Relaxed structures: In0.375Ga0.625As0.4375Sb0.5625/Al0.875Ga0.125Sb on InAs(001)

Each layer is strained to the substrate's lattice, and an alloy is one quasirandom cell.

A superlattice of the two layers (Al21As9Ga18In9Sb39), relaxed in r2SCAN:
96
Lattice="8.6069 0 0 0 8.6069 0 0 0 36.8335" pbc="T T T"
In 0.045 8.595 0.645
Ga 4.246 0.03 0.652
Ga 4.346 4.278 0.704
Ga 8.556 4.304 0.671
As 6.467 4.27 1.999
Sb 6.356 0.01 2.167
Sb 2.131 4.293 2.23
Sb 2.234 0.018 2.358
In 6.517 2.293 3.733
In 6.41 6.288 3.658
Ga 2.189 6.417 3.809
Ga 2.079 2.198 3.862
As 0.051 2.207 5.269
Sb 0.038 6.438 5.293
Sb 4.249 2.284 5.36
Sb 4.26 6.309 5.422
In 4.396 0.024 6.946
In 8.529 0.122 6.871
In 0.016 4.219 6.973
Ga 4.287 4.258 7.062
As 6.362 4.264 8.426
As 6.477 0.053 8.533
As 2.244 4.249 8.451
Sb 2.141 0.036 8.558
Ga 6.426 6.428 9.732
Ga 2.182 6.301 9.814
Ga 6.423 2.198 9.883
Ga 2.185 2.291 9.964
As 8.594 2.304 11.193
Sb 8.589 6.31 11.216
As 4.315 2.199 11.311
Sb 4.318 6.434 11.345
In 0.048 0.106 12.622
Ga 4.264 0.143 12.708
Ga 4.388 4.182 12.812
Ga 8.526 4.192 12.773
Sb 6.394 0.046 14.196
As 6.477 4.208 14.157
Sb 2.134 4.242 14.287
Sb 2.213 0.057 14.367
In 6.45 6.327 15.693
Ga 2.176 6.426 15.78
Ga 2.079 2.18 15.945
In 6.54 2.231 15.887
As 0.09 2.168 17.427
Sb 0.077 6.443 17.356
Sb 4.245 6.409 17.397
Sb 4.232 2.191 17.459
Al 0.029 0.097 18.805
Al 0.046 4.213 18.834
Al 4.294 8.593 18.913
Ga 4.268 4.312 18.986
Sb 2.131 0.01 20.439
Sb 6.493 0.013 20.392
Sb 6.491 4.294 20.402
Sb 2.121 4.293 20.489
Al 6.489 6.459 21.945
Al 2.152 2.139 22.019
Al 6.462 2.152 21.969
Al 2.127 6.468 21.993
Sb 4.322 2.15 23.539
Sb 4.32 6.459 23.495
Sb 8.595 2.149 23.55
Sb 8.597 6.46 23.552
Al 8.599 0 25.1
Al 4.313 4.317 25.073
Al 8.6 4.306 25.095
Al 4.314 8.596 25.077
Sb 2.158 0 26.627
Sb 2.158 4.305 26.627
Sb 6.451 4.313 26.649
Sb 6.45 8.601 26.647
Al 2.151 2.152 28.182
Al 6.453 2.151 28.191
Al 2.149 6.456 28.178
Ga 6.452 6.46 28.189
Sb 4.301 2.144 29.734
Sb 8.606 2.147 29.742
Sb 4.306 6.462 29.723
Sb 8.598 6.46 29.727
Ga 4.309 4.306 31.236
Al 8.589 4.31 31.279
Al 4.299 8.603 31.296
Al 8.603 8.6 31.299
Sb 2.177 4.311 32.772
Sb 6.416 4.307 32.814
Sb 2.151 8.597 32.859
Sb 6.447 8.602 32.853
Al 2.162 2.19 34.353
Al 6.429 2.165 34.381
Al 2.179 6.413 34.377
Al 6.41 6.441 34.396
Sb 0.004 2.245 35.871
Sb 4.281 2.167 35.944
Sb 0.001 6.351 35.861
Sb 4.283 6.444 35.999
